Relaxed structures: Ba4Hg2AsP3

In Ba4Hg2AsP3, a fraction x of the Hg atoms was replaced by Zn. Every composition used one cell of 20 atoms with 4 of these sites, and the atoms and the lattice relaxed.

Ba4Hg2AsP3 (P1), relaxed in PBEsol (GPAW):
20
Lattice="-2.2399 -8.4835 -0.0224 8.9599 0 -0.0003 -4.4803 -0.0222 7.9364" pbc="T T T"
Ba 0.013 -0.69 0.018
Ba 4.467 -0.651 0.035
Hg -0.009 -6.859 1.202
Hg 4.489 -6.84 1.199
P -2.238 -5.579 1.844
P 2.237 -5.577 1.815
P 2.242 -1.03 2.413
P 6.718 -1.038 2.407
Ba 0.001 -3.491 2.698
Ba 4.478 -3.479 2.699
Ba 2.26 -7.825 3.941
Ba -2.26 -7.859 3.952
Hg -2.275 -1.659 5.139
Hg 2.276 -1.657 5.13
As 0.001 -2.987 5.828
P 4.479 -2.937 5.781
As 0.007 -7.454 6.337
P -4.488 -7.501 6.371
Ba -2.299 -5.057 6.684
Ba 2.298 -5.05 6.708
